Relaxed structures: Pnma CaTiO3(100) on Pnma GdAlO3(100)

1 cell of CaTiO3(100) on 1 of GdAlO3(100), with [001] along [001]; the film is strained by −2.8% and −2.9% in the plane and +2.1% along its normal. The learned potential PET-MAD placed the film on the substrate, for up to three pairs of terminations. DFT then relaxed up to 6 Å on each side of the interface, with the rest of the substrate held and the rest of the film rigid, and the same atoms of each slab alone.

The interface (14 Al, 14 Ca, 14 Gd, 84 O and 14 Ti atoms), relaxed in r2SCAN+rVV10:
140
Lattice="5.2143 0 0 0 7.4027 0 0 0 50.4" pbc="T T F"
O 3.56 0.119 6.701
O 3.559 3.584 6.698
O 0.436 1.851 7.432
Gd 2.772 5.554 7.381
Al 5.09 0.094 7.699
Al 5.089 3.608 7.697
O 4.982 5.552 7.655
Gd 2.644 1.854 7.758
O 1.509 3.995 8.641
O 1.51 7.107 8.643
O 4.163 0.312 9.245
O 4.161 3.387 9.242
Gd 0.113 5.552 9.979
O 2.172 1.851 10.139
Al 2.604 0.015 10.234
Al 2.604 3.687 10.234
O 3.027 5.552 10.316
Gd 5.171 1.851 10.54
O 1.098 4.015 11.352
O 1.098 7.088 11.352
O 3.677 0.315 11.805
O 3.678 3.385 11.804
Gd 2.558 5.552 12.67
O 0.397 1.851 12.804
Al 0 0 12.886
Al 0 3.701 12.886
O 4.817 5.552 12.967
Gd 2.657 1.851 13.101
O 1.489 4.001 14.015
O 1.489 7.103 14.015
O 4.096 0.3 14.395
O 4.096 3.401 14.395
Gd 0.05 5.552 15.309
O 2.21 1.851 15.443
Al 2.607 0 15.525
Al 2.607 3.701 15.525
O 3.004 5.552 15.606
Gd 5.165 1.851 15.74
O 1.118 4.001 16.654
O 1.118 7.103 16.654
O 3.725 0.3 17.034
O 3.725 3.401 17.034
Gd 2.558 5.552 17.948
O 0.397 1.851 18.082
Al 0 0 18.164
Al 0 3.701 18.164
O 4.817 5.552 18.245
Gd 2.657 1.851 18.379
O 1.489 3.997 19.292
O 1.489 7.107 19.292
O 4.097 0.299 19.677
O 4.098 3.403 19.677
Gd 0.048 5.552 20.592
O 2.217 1.851 20.724
Al 2.606 0.004 20.798
Al 2.606 3.698 20.798
O 2.998 5.553 20.871
Gd 5.168 1.851 21.028
O 1.119 3.996 21.929
O 1.119 7.108 21.93
O 3.718 0.294 22.327
O 3.717 3.408 22.327
Gd 2.564 5.552 23.188
O 0.398 1.851 23.339
Al 0.001 3.709 23.457
O 4.811 5.552 23.494
Al 0.001 7.396 23.458
Gd 2.652 1.851 23.653
O 1.513 4.003 24.561
O 1.513 7.101 24.561
O 4.104 0.315 24.982
O 4.104 3.387 24.982
Ca 0.07 5.552 25.839
O 2.166 1.851 26.002
Ti 2.617 3.703 26.17
Ti 2.617 7.401 26.17
O 3.037 5.552 26.259
Ca 5.144 1.851 26.417
O 1.065 4.03 27.32
O 1.065 7.075 27.32
O 3.667 0.324 27.775
O 3.667 3.377 27.775
Ca 2.536 5.552 28.641
O 0.433 1.851 28.792
Ti 0.005 3.703 28.924
Ti 0.005 7.401 28.924
O 4.771 5.552 29.059
Ca 2.675 1.851 29.235
O 1.531 4.019 30.085
O 1.531 7.085 30.085
O 4.142 0.321 30.547
O 4.142 3.381 30.547
Ca 0.063 5.552 31.416
O 2.184 1.851 31.583
Ti 2.607 3.702 31.702
Ti 2.607 7.402 31.701
O 3.031 5.552 31.822
Ca 5.151 1.851 31.987
O 1.073 4.01 32.863
O 1.073 7.094 32.864
O 3.68 0.308 33.321
O 3.68 3.394 33.322
Ca 2.544 5.552 34.197
O 0.424 1.851 34.362
Ti 0 0 34.482
Ti 0 3.701 34.483
O 4.791 5.552 34.602
Ca 2.671 1.851 34.768
O 1.535 4.01 35.643
O 1.534 7.094 35.644
O 4.142 0.307 36.101
O 4.141 3.394 36.103
Ca 0.063 5.552 36.977
O 2.184 1.851 37.144
Ti 2.607 3.702 37.263
Ti 2.607 7.402 37.262
O 3.031 5.552 37.383
Ca 5.151 1.851 37.548
O 1.073 4.01 38.423
O 1.073 7.094 38.425
O 3.678 0.331 38.883
O 3.677 3.37 38.883
Ca 2.502 5.552 39.712
O 0.442 1.851 39.936
Ti 5.144 0.016 40.06
Ti 5.144 3.685 40.061
O 4.814 5.553 40.149
Ca 2.679 1.851 40.364
O 1.588 3.972 41.186
O 1.588 7.132 41.187
O 4.158 0.259 41.639
O 4.158 3.445 41.638
Ca 5.121 5.555 42.557
Ti 2.368 3.775 42.838
Ti 2.369 7.332 42.838
O 2.649 1.853 43.097
Ca 5.074 1.853 43.089
O 2.98 5.553 43.199
O 0.867 3.806 43.743
O 0.868 7.303 43.743

The strained slab of Pnma CaTiO3(100) alone (14 Ca, 42 O and 14 Ti atoms), relaxed in r2SCAN+rVV10:
70
Lattice="5.2143 0 0 0 7.4027 0 0 0 32" pbc="T T F"
O 4.329 0.112 6.737
O 4.329 3.59 6.737
O 2.205 1.851 7.284
Ca 0.116 5.552 7.381
O 2.576 5.552 7.413
Ti 2.832 0.078 7.644
Ti 2.832 3.623 7.644
Ca 0.071 1.851 7.937
O 1.038 3.962 8.833
O 1.038 7.142 8.833
O 3.615 0.28 9.294
O 3.615 3.421 9.294
Ca 2.514 5.552 10.093
O 0.389 1.85 10.341
Ti 0.059 3.719 10.425
Ti 0.059 7.385 10.424
O 4.75 5.552 10.544
Ca 2.697 1.851 10.778
O 1.53 4.037 11.587
O 1.53 7.066 11.587
O 4.13 0.313 12.068
O 4.13 3.387 12.068
Ca 0.068 5.551 12.933
O 2.189 1.85 13.099
Ti 2.611 3.702 13.218
Ti 2.612 7.401 13.217
O 3.036 5.551 13.338
Ca 5.155 1.85 13.503
O 1.077 4.009 14.379
O 1.078 7.093 14.38
O 3.685 0.307 14.838
O 3.684 3.393 14.838
Ca 2.549 5.551 15.713
O 0.429 1.85 15.879
Ti 0.005 0 15.998
Ti 0.004 3.7 15.999
O 4.796 5.551 16.119
Ca 2.676 1.85 16.284
O 1.54 4.009 17.159
O 1.538 7.094 17.16
O 4.147 0.307 17.617
O 4.146 3.394 17.619
Ca 0.068 5.551 18.494
O 2.189 1.85 18.66
Ti 2.611 3.702 18.779
Ti 2.612 7.401 18.778
O 3.036 5.551 18.899
Ca 5.155 1.85 19.064
O 1.077 4.009 19.94
O 1.078 7.093 19.941
O 3.682 0.331 20.399
O 3.681 3.369 20.399
Ca 2.507 5.551 21.228
O 0.447 1.85 21.452
Ti 5.148 0.015 21.576
Ti 5.148 3.684 21.577
O 4.819 5.552 21.666
Ca 2.684 1.85 21.88
O 1.592 3.971 22.702
O 1.592 7.131 22.703
O 4.162 0.258 23.155
O 4.163 3.444 23.154
Ca 5.125 5.554 24.073
Ti 2.372 3.774 24.354
Ti 2.373 7.331 24.355
O 2.654 1.852 24.613
Ca 5.078 1.852 24.606
O 2.985 5.553 24.716
O 0.871 3.805 25.259
O 0.872 7.303 25.259
